Relaxed structures: In0.375Ga0.625As0.9375Sb0.0625/Al0.4375Ga0.5625As on GaAs(001)

Each layer is strained to the substrate's lattice, and an alloy is one quasirandom cell.

Bulk In0.375Ga0.625As0.9375Sb0.0625, strained in its (001) plane (15 As, 10 Ga, 6 In and 1 Sb atoms), relaxed in r2SCAN+rVV10:
32
Lattice="7.9917 0 0 0 7.9917 0 0 0 12.0574" pbc="T T T"
In 0.003 0.071 0.812
In 3.999 0.064 0.816
Ga 4.013 3.955 0.823
In 7.976 3.952 0.829
As 2.103 3.975 2.343
As 5.889 3.968 2.35
As 2.002 0.013 2.467
As 5.997 0.012 2.469
Ga 2.042 2.031 3.819
Ga 5.965 2.039 3.809
Ga 5.963 5.938 3.797
Ga 2.04 5.953 3.815
As 7.99 2.119 5.149
As 7.985 5.864 5.18
As 4.013 2.013 5.264
As 4.017 5.974 5.295
In 7.903 0.016 6.637
Ga 4.063 0.023 6.664
Ga 0.002 3.963 6.723
Ga 3.997 3.967 6.732
As 1.998 3.907 8.15
As 5.995 3.92 8.144
Sb 2.079 0.053 8.275
As 5.888 0.095 8.251
Ga 5.954 2.047 9.717
In 5.954 5.969 9.736
Ga 2.023 2.109 9.803
In 2.034 5.847 9.854
As 7.967 2.029 11.133
As 4.009 2.125 11.25
As 7.958 5.997 11.347
As 4.031 5.891 11.465

A superlattice of the two layers (10 Al, 47 As, 29 Ga, 9 In and 1 Sb atoms), relaxed in r2SCAN:
96
Lattice="7.9917 0 0 0 7.9917 0 0 0 35.0766" pbc="T T T"
In 0.016 4.002 0.828
Ga 3.993 4.002 0.793
In 0.004 7.985 0.851
In 4.002 7.985 0.854
As 5.889 4.005 2.318
As 2.116 4.004 2.359
As 2.004 7.974 2.499
As 5.999 7.976 2.496
Ga 2.043 2.031 3.812
Ga 5.965 2.054 3.783
Ga 5.963 5.927 3.829
Ga 2.043 5.948 3.864
As 7.986 2.118 5.144
As 7.982 5.859 5.213
As 4.019 2.02 5.257
As 4.021 5.968 5.329
Ga 4.07 0.032 6.671
In 7.907 0.022 6.658
Ga 0 3.952 6.737
Ga 3.998 3.958 6.752
As 1.997 3.905 8.164
As 5.994 3.916 8.161
Sb 2.09 0.06 8.294
As 5.887 0.098 8.27
Ga 5.95 2.05 9.736
Ga 2.024 2.118 9.824
In 5.949 5.966 9.754
In 2.036 5.846 9.874
As 7.963 2.039 11.143
As 4.01 2.14 11.277
As 7.955 5.992 11.364
As 4.031 5.869 11.497
In -0.001 0.08 12.868
In 3.993 0.064 12.869
In 7.959 3.95 12.91
Ga 4.02 3.946 12.95
As 2.075 3.965 14.438
As 1.997 0.029 14.513
As 5.991 0.031 14.517
As 5.908 3.962 14.489
Ga 2.012 2.014 15.914
Ga 5.979 2.001 15.937
Ga 2.012 5.976 15.857
Ga 5.977 5.988 15.872
As 0.005 2.014 17.325
As 0.001 5.979 17.278
As 3.991 5.996 17.31
As 3.989 1.998 17.353
Al 0.002 4.009 18.731
Ga 3.995 4.007 18.744
Al 0.005 7.981 18.704
Ga 3.991 7.983 18.746
As 1.986 7.988 20.15
As 6.004 7.986 20.142
As 1.994 4 20.155
As 5.997 4.002 20.151
Al 1.998 1.999 21.565
Ga 5.993 1.998 21.565
Ga 1.998 5.994 21.574
Ga 5.993 5.994 21.572
As 0.001 1.996 22.984
As 3.995 1.997 22.983
As -0.001 5.996 22.99
As 3.997 5.995 22.989
Al -0.001 0.001 24.403
Ga 3.999 0 24.406
Ga 3.999 3.996 24.406
Ga 7.99 3.997 24.403
As 1.996 0.002 25.821
As 5.998 0.002 25.823
As 1.998 3.995 25.827
As 5.996 3.993 25.828
Al 1.997 1.995 27.241
Al 5.997 1.994 27.246
Al 1.995 5.997 27.236
Ga 5.994 5.996 27.241
As 0.002 1.989 28.666
As 3.997 1.998 28.651
As 0.002 6.002 28.665
As 3.994 5.994 28.651
Al 0.003 3.997 30.067
Ga 4 3.996 30.069
Al 0.001 7.99 30.101
Ga 4.001 7.991 30.073
As 2.019 0.003 31.506
As 5.978 0.001 31.512
As 2.002 3.99 31.48
As 5.996 3.993 31.482
Al 2.023 2.008 32.917
Ga 5.974 2.011 32.925
Ga 2.024 5.98 32.905
Ga 5.974 5.979 32.914
As 0.009 1.991 34.28
As 0.006 6 34.269
As 3.993 2.074 34.37
As 3.996 5.917 34.358
